Relaxed structures: Pd(111) on LiF(001) (rock salt structure)

The metal film is strained to fit the substrate, and the learned potential PET-MAD placed it. DFT then relaxed the substrate's upper half and the film's two nearest planes, with the rest of the film rigid.

The interface (50 F, 50 Li and 48 Pd atoms), relaxed in r2SCAN+rVV10:
148
Lattice="-5.619 5.619 0 -8.4285 -5.619 0 0 0 28.5434" pbc="T T F"
F -7.024 -4.212 5.5
F -9.834 -1.403 5.5
F -7.024 -1.403 5.5
F -4.215 -1.403 5.5
F -9.834 1.407 5.5
F -7.024 1.407 5.5
F -4.215 1.407 5.5
F -1.405 1.407 5.5
F -7.024 4.216 5.5
F -4.215 4.216 5.5
Li -8.428 -5.616 5.559
Li -11.238 -2.807 5.559
Li -8.428 -2.807 5.559
Li -5.619 -2.807 5.559
Li -11.238 0.003 5.559
Li -8.428 0.003 5.559
Li -5.619 0.003 5.559
Li -2.809 0.003 5.559
Li -8.428 2.812 5.559
Li -5.619 2.812 5.559
F -8.428 -5.617 7.512
Li -9.833 -4.212 7.5
Li -7.023 -4.212 7.5
F -11.238 -2.807 7.512
F -8.428 -2.807 7.512
F -5.619 -2.808 7.512
Li -12.642 -1.403 7.5
Li -9.833 -1.403 7.5
Li -7.023 -1.403 7.5
Li -4.214 -1.403 7.5
F -11.238 0.002 7.512
F -8.428 0.002 7.512
F -5.619 0.002 7.512
F -2.809 0.002 7.512
Li -9.833 1.407 7.5
Li -7.023 1.407 7.5
Li -4.214 1.407 7.5
F -8.428 2.812 7.512
F -5.619 2.812 7.512
Li -7.023 4.216 7.5
F -7.024 -4.214 9.497
Li -8.428 -2.809 9.497
Li -5.619 -2.809 9.497
F -9.833 -1.405 9.497
F -7.024 -1.405 9.497
F -4.214 -1.405 9.497
Li -11.238 0 9.497
Li -8.428 0 9.497
Li -5.619 0 9.497
Li -2.809 0 9.497
Li 0 0 9.497
F -9.833 1.405 9.497
F -7.024 1.405 9.497
F -4.214 1.405 9.497
F -1.405 1.405 9.497
Li -8.428 2.81 9.497
Li -5.619 2.81 9.497
Li -2.809 2.81 9.497
F -7.024 4.214 9.497
F -4.214 4.214 9.497
Li -9.832 -4.212 11.49
Li -7.021 -4.213 11.49
F -8.431 -2.812 11.483
F -5.619 -2.806 11.483
Li -12.639 -1.401 11.475
Li -9.832 -1.402 11.49
Li -7.026 -1.407 11.489
Li -4.217 -1.405 11.489
F -11.241 -0.003 11.486
F -8.425 0.001 11.484
F -5.617 0.006 11.492
F -2.813 0.004 11.492
Li -9.833 1.406 11.489
Li -7.025 1.401 11.486
Li -4.216 1.406 11.476
F -8.422 2.812 11.488
F -5.613 2.808 11.499
F -2.819 2.81 11.494
Li -7.022 4.213 11.488
F -5.617 5.612 11.491
F -7.019 -4.215 13.483
Li -11.236 -2.8 13.464
Li -8.435 -2.819 13.454
Li -5.618 -2.804 13.456
F -12.631 -1.397 13.543
F -9.833 -1.398 13.48
F -7.031 -1.414 13.487
F -4.221 -1.397 13.487
Li -11.229 0.014 13.462
Li -8.43 -0.005 13.455
Li -5.625 -0.003 13.464
Li -2.811 0.004 13.453
F -9.829 1.412 13.473
F -7.024 1.39 13.508
F -4.223 1.415 13.542
F -1.408 1.406 13.48
Li -8.425 2.811 13.452
Li -5.62 2.806 13.468
F -7.016 4.205 13.494
Li -5.618 5.615 13.458
Pd -8.447 -4.867 16.337
Pd -10.304 -2.997 16.32
Pd -7.728 -2.052 16.31
Pd -12.208 -1.138 16.264
Pd -5.152 -1.127 16.308
Pd -9.623 -0.2 16.305
Pd -7.041 0.748 16.277
Pd -11.498 1.677 16.311
Pd -4.455 1.677 16.263
Pd -8.925 2.607 16.341
Pd -6.356 3.551 16.305
Pd -2.582 -0.19 16.356
Pd -6.846 -0.834 18.543
Pd -11.316 0.075 18.537
Pd -6.152 1.961 18.533
Pd -3.583 2.896 18.531
Pd -5.454 4.767 18.547
Pd -7.552 -3.646 18.557
Pd -4.987 -2.722 18.555
Pd -9.426 -1.78 18.553
Pd -4.279 0.098 18.55
Pd -8.733 1.015 18.55
Pd -1.699 1.035 18.569
Pd -8.028 3.83 18.566
Pd -9.223 -3.355 20.766
Pd -6.648 -2.419 20.766
Pd -11.096 -1.482 20.766
Pd -4.072 -1.482 20.766
Pd -8.521 -0.546 20.766
Pd -1.497 -0.546 20.766
Pd -12.969 0.391 20.766
Pd -5.945 0.391 20.766
Pd -10.394 1.327 20.766
Pd -3.37 1.327 20.766
Pd -7.818 2.264 20.766
Pd -5.243 3.2 20.766
Pd -8.833 -4.916 23.013
Pd -6.257 -3.98 23.013
Pd -10.706 -3.043 23.013
Pd -8.13 -2.107 23.013
Pd -12.579 -1.17 23.013
Pd -5.555 -1.17 23.013
Pd -10.003 -0.234 23.013
Pd -2.98 -0.234 23.013
Pd -7.428 0.703 23.013
Pd -4.853 1.639 23.013
Pd -9.301 2.576 23.013
Pd -6.726 3.512 23.013

The substrate's slab alone (50 F and 50 Li atoms), relaxed in r2SCAN+rVV10:
100
Lattice="-5.619 5.619 0 -8.4285 -5.619 0 0 0 28.5434" pbc="T T F"
F -7.024 -4.212 5.5
F -9.834 -1.403 5.5
F -7.024 -1.403 5.5
F -4.215 -1.403 5.5
F -9.834 1.407 5.5
F -7.024 1.407 5.5
F -4.215 1.407 5.5
F -1.405 1.407 5.5
F -7.024 4.216 5.5
F -4.215 4.216 5.5
Li -8.428 -5.616 5.559
Li -11.238 -2.807 5.559
Li -8.428 -2.807 5.559
Li -5.619 -2.807 5.559
Li -11.238 0.003 5.559
Li -8.428 0.003 5.559
Li -5.619 0.003 5.559
Li -2.809 0.003 5.559
Li -8.428 2.812 5.559
Li -5.619 2.812 5.559
F -8.428 -5.617 7.512
Li -9.833 -4.212 7.5
Li -7.023 -4.212 7.5
F -11.238 -2.807 7.512
F -8.428 -2.807 7.512
F -5.619 -2.808 7.512
Li -12.642 -1.403 7.5
Li -9.833 -1.403 7.5
Li -7.023 -1.403 7.5
Li -4.214 -1.403 7.5
F -11.238 0.002 7.512
F -8.428 0.002 7.512
F -5.619 0.002 7.512
F -2.809 0.002 7.512
Li -9.833 1.407 7.5
Li -7.023 1.407 7.5
Li -4.214 1.407 7.5
F -8.428 2.812 7.512
F -5.619 2.812 7.512
Li -7.023 4.216 7.5
F -7.024 -4.214 9.497
Li -8.428 -2.809 9.497
Li -5.619 -2.809 9.497
F -9.833 -1.405 9.497
F -7.024 -1.405 9.497
F -4.214 -1.405 9.497
Li -11.238 0 9.497
Li -8.428 0 9.497
Li -5.619 0 9.497
Li -2.809 0 9.497
Li 0 0 9.497
F -9.833 1.405 9.497
F -7.024 1.405 9.497
F -4.214 1.405 9.497
F -1.405 1.405 9.497
Li -8.428 2.81 9.497
Li -5.619 2.81 9.497
Li -2.809 2.81 9.497
F -7.024 4.214 9.497
F -4.214 4.214 9.497
Li -7.027 -4.217 11.489
F -8.431 -2.812 11.477
F -5.622 -2.812 11.477
Li -9.836 -1.408 11.489
Li -7.027 -1.408 11.489
Li -4.217 -1.408 11.489
F -11.241 -0.003 11.477
F -8.431 -0.003 11.477
F -5.622 -0.003 11.477
F -2.812 -0.003 11.477
Li -9.836 1.402 11.489
Li -7.027 1.402 11.489
Li -4.217 1.402 11.489
Li -1.407 1.402 11.489
F -8.431 2.807 11.477
F -5.622 2.807 11.477
F -2.812 2.807 11.477
Li -7.027 4.211 11.489
Li -4.217 4.211 11.489
F -5.622 5.616 11.477
Li -8.433 -2.811 13.426
Li -5.623 -2.811 13.426
Li -11.242 -0.002 13.426
Li -8.433 -0.002 13.426
Li -5.623 -0.002 13.426
Li -2.814 -0.002 13.426
Li -0.004 -0.002 13.426
Li -8.433 2.808 13.426
Li -5.623 2.808 13.426
Li -2.814 2.808 13.426
F -7.026 -4.221 13.485
F -9.835 -1.411 13.485
F -7.026 -1.411 13.485
F -4.216 -1.411 13.485
F -9.835 1.398 13.485
F -7.026 1.398 13.485
F -4.216 1.398 13.485
F -1.407 1.398 13.485
F -7.026 4.208 13.485
F -4.216 4.208 13.485

The strained film alone (48 Pd atoms), relaxed in r2SCAN+rVV10:
48
Lattice="-5.619 5.619 0 -8.4285 -5.619 0 0 0 28.5434" pbc="T T F"
Pd -8.177 -4.863 15.785
Pd -10.05 -2.99 15.785
Pd -7.474 -2.054 15.785
Pd -11.923 -1.117 15.785
Pd -4.899 -1.117 15.785
Pd -9.347 -0.181 15.785
Pd -2.324 -0.181 15.785
Pd -6.772 0.756 15.785
Pd -11.22 1.692 15.785
Pd -4.197 1.692 15.785
Pd -8.645 2.629 15.785
Pd -6.07 3.565 15.785
Pd -7.276 -3.647 18.022
Pd -4.7 -2.71 18.022
Pd -9.149 -1.774 18.022
Pd -6.573 -0.837 18.022
Pd -11.022 0.099 18.022
Pd -3.998 0.099 18.022
Pd -8.446 1.036 18.022
Pd -1.423 1.036 18.022
Pd -5.871 1.972 18.022
Pd -3.296 2.909 18.022
Pd -7.744 3.845 18.022
Pd -5.169 4.782 18.022
Pd -8.933 -3.349 20.239
Pd -6.357 -2.412 20.239
Pd -10.806 -1.476 20.239
Pd -3.782 -1.476 20.239
Pd -8.23 -0.539 20.239
Pd -1.207 -0.539 20.239
Pd -12.679 0.397 20.239
Pd -5.655 0.397 20.239
Pd -10.103 1.334 20.239
Pd -3.08 1.334 20.239
Pd -7.528 2.27 20.239
Pd -4.953 3.207 20.239
Pd -8.543 -4.91 22.486
Pd -5.967 -3.973 22.486
Pd -10.415 -3.037 22.486
Pd -7.84 -2.1 22.486
Pd -12.289 -1.163 22.486
Pd -5.265 -1.163 22.486
Pd -9.713 -0.227 22.486
Pd -2.689 -0.227 22.486
Pd -7.138 0.71 22.486
Pd -4.562 1.646 22.486
Pd -9.011 2.583 22.486
Pd -6.435 3.519 22.486
